Relaxed crystal structures

Ba3In2P4 (C2/c), relaxed in HSEsol:
{"group": "C2/c", "cell": {"a": 13.899, "b": 10.785, "c": 7.032, "beta": 90.19}, "sites": [["Ba", "4e", 0, 0.099, 0.25], ["Ba", "8f", 0.123, 0.3705, 0.5448], ["In", "8f", 0.2037, 0.1224, 0.9152], ["P", "8f", 0.1164, 0.325, 0.026], ["P", "8f", 0.158, 0.0853, 0.5677]]}

BaAgP (P63/mmc), relaxed in HSEsol:
{"group": "P6_3/mmc", "cell": {"a": 4.453, "c": 8.815}, "sites": [["Ba", "2a", 0, 0, 0], ["Ag", "2d", "1/3", "2/3", 0.75], ["P", "2c", "1/3", "2/3", 0.25]]}

BaZn2P2 (I4/mmm), relaxed in HSEsol:
{"group": "I4/mmm", "cell": {"a": 3.975, "c": 13.111}, "sites": [["Ba", "2a", 0, 0, 0], ["Zn", "4d", 0, 0.5, 0.25], ["P", "4e", 0, 0, 0.3602]]}

LiBaInP2 (I-4m2), relaxed in HSEsol:
{"group": "I-4m2", "cell": {"a": 4.096, "c": 13.413}, "sites": [["Ba", "2a", 0, 0, 0], ["Li", "2c", 0, 0.5, 0.25], ["In", "2d", 0, 0.5, 0.75], ["P", "4e", 0, 0, 0.3664]]}

LiBaP (P63/mmc), relaxed in HSEsol:
{"group": "P6_3/mmc", "cell": {"a": 4.477, "c": 8.57}, "sites": [["Ba", "2a", 0, 0, 0], ["Li", "2d", "1/3", "2/3", 0.75], ["P", "2c", "1/3", "2/3", 0.25]]}

NaBaP (P63/mmc), relaxed in HSEsol:
{"group": "P6_3/mmc", "cell": {"a": 4.822, "c": 8.22}, "sites": [["Ba", "2a", 0, 0, 0], ["Na", "2d", "1/3", "2/3", 0.75], ["P", "2c", "1/3", "2/3", 0.25]]}

BaAgInP2 (I-4m2), relaxed in HSEsol:
{"group": "I-4m2", "cell": {"a": 4.146, "c": 13.47}, "sites": [["Ba", "2a", 0, 0, 0], ["Ag", "2c", 0, 0.5, 0.25], ["In", "2d", 0, 0.5, 0.75], ["P", "4e", 0, 0, 0.3725]]}

NaBaInP2 (I-4m2), relaxed in HSEsol:
{"group": "I-4m2", "cell": {"a": 4.256, "c": 13.472}, "sites": [["Ba", "2a", 0, 0, 0], ["Na", "2c", 0, 0.5, 0.25], ["In", "2d", 0, 0.5, 0.75], ["P", "4e", 0, 0, 0.371]]}

BaMg2P2 (I4/mmm), relaxed in HSEsol:
{"group": "I4/mmm", "cell": {"a": 4.2, "c": 13.235}, "sites": [["Ba", "2a", 0, 0, 0], ["Mg", "4d", 0, 0.5, 0.25], ["P", "4e", 0, 0, 0.3618]]}

Ba4Mg5In2P8 (Fddd), relaxed in HSEsol:
{"group": "Fddd", "origin": 1, "cell": {"a": 11.707, "b": 11.739, "c": 26.91}, "sites": [["Ba", "16c", 0.125, 0.125, 0.125], ["Ba", "16d", 0.625, 0.625, 0.625], ["Mg", "8b", 0, 0, 0.5], ["Mg", "16f", 0, 0.2314, 0], ["Mg", "16g", 0, 0, 0.2574], ["In", "16e", 0.2262, 0, 0], ["P", "32h", 0.1251, 0.8737, 0.0624], ["P", "32h", 0.37, 0.1277, 0.0526]]}

BaCd2P2 (P-3m1), relaxed in HSEsol:
{"group": "P-3m1", "cell": {"a": 4.369, "c": 7.495}, "sites": [["Ba", "1a", 0, 0, 0], ["Cd", "2d", "1/3", "2/3", 0.6304], ["P", "2d", "1/3", "2/3", 0.2662]]}

BaAgP (P-6m2), relaxed in HSEsol:
{"group": "P-6m2", "cell": {"a": 4.413, "c": 4.495}, "sites": [["Ba", "1a", 0, 0, 0], ["Ag", "1d", "1/3", "2/3", 0.5], ["P", "1f", "2/3", "1/3", 0.5]]}

BaAuP (P63/mmc), relaxed in HSEsol:
{"group": "P6_3/mmc", "cell": {"a": 4.362, "c": 9.024}, "sites": [["Ba", "2a", 0, 0, 0], ["Au", "2d", "1/3", "2/3", 0.75], ["P", "2c", "1/3", "2/3", 0.25]]}

LiBaInP2 (P21/c), relaxed in HSEsol:
{"group": "P2_1/c", "cell": {"a": 7.412, "b": 8.758, "c": 7.479, "beta": 89.49}, "sites": [["Ba", "4e", 0.0078, 0.126, 0.244], ["In", "4e", 0.623, 0.135, 0.5841], ["Li", "4e", 0.6191, 0.6162, 0.5868], ["P", "4e", 0.2761, 0.1164, 0.5766], ["P", "4e", 0.2674, 0.6265, 0.5865]]}

LiBaInP2 (Pmc21), relaxed in HSEsol:
{"group": "Pmc2_1", "cell": {"a": 4.185, "b": 10.875, "c": 10.159}, "sites": [["Ba", "2a", 0, 0.932, 0.247], ["Ba", "2b", 0.5, 0.5644, 0.7475], ["In", "2a", 0, 0.6477, 0.0398], ["In", "2a", 0, 0.2131, 0.0832], ["Li", "2b", 0.5, 0.8547, 0.9452], ["Li", "2b", 0.5, 0.3073, 0.9021], ["P", "2a", 0, 0.2152, 0.3332], ["P", "2a", 0, 0.576, 0.4668], ["P", "2b", 0.5, 0.2773, 0.6592], ["P", "2b", 0.5, 0.9103, 0.5078]]}

BaMg2P2 (Pnma), relaxed in HSEsol:
{"group": "Pnma", "cell": {"a": 10.248, "b": 4.246, "c": 10.898}, "sites": [["Ba", "4c", 0.2532, 0.25, 0.1784], ["Mg", "4c", 0.0458, 0.25, 0.8948], ["Mg", "4c", 0.0936, 0.25, 0.4481], ["P", "4c", 0.3399, 0.25, 0.4684], ["P", "4c", 0.4877, 0.25, 0.8358]]}
